Relaxed surfaces of Ba2Cu2O5 (Pna21)

Miller indices refer to the conventional cell with roughly a = 10.7 Å, b = 4.1 Å, c = 14.0 Å. A slab's termination, or an adsorbate's site, needn't be the most stable one. Unless it was free, the lattice is the bulk crystal's, which may come from another functional.

A (001) slab (8 Ba, 8 Cu and 20 O atoms), relaxed in r2SCAN+rVV10+U with the first 16 atoms held:
36
Lattice="4.0601 0 0 0 10.2132 0 0 0 27.5329" pbc="T T F"
Cu 0.532 2.381 10.884
Cu 1.498 7.488 10.884
O 1.423 0.852 11.321
O 0.607 5.959 11.321
O 0.56 2.942 12.605
Ba 2.661 4.717 12.587
O 1.47 8.049 12.605
Ba 3.429 9.823 12.587
O 2.547 0.441 14.928
O 3.543 5.548 14.928
Ba 0.577 2.211 15.06
Ba 1.453 7.318 15.06
O 2.576 3.495 16.229
O 3.514 8.601 16.229
Cu 3.513 4.999 16.667
Cu 2.577 10.106 16.667
O 0.573 4.573 7.949
O 1.457 9.68 7.949
Ba 2.63 2.971 8.018
Ba 3.461 8.077 8.018
O 0.592 1.633 9.196
O 1.439 6.739 9.196
Cu 1.488 0.097 9.643
Cu 0.542 5.203 9.643
O 3.581 3.801 10.274
O 2.509 8.907 10.274
O 1.564 1.293 17.311
O 0.466 6.399 17.311
Cu 2.558 2.72 17.917
Cu 3.532 7.827 17.917
O 3.434 4.262 18.36
O 2.656 9.369 18.36
Ba 0.619 0.476 19.553
O 2.625 2.088 19.611
Ba 1.412 5.582 19.553
O 3.465 7.195 19.611
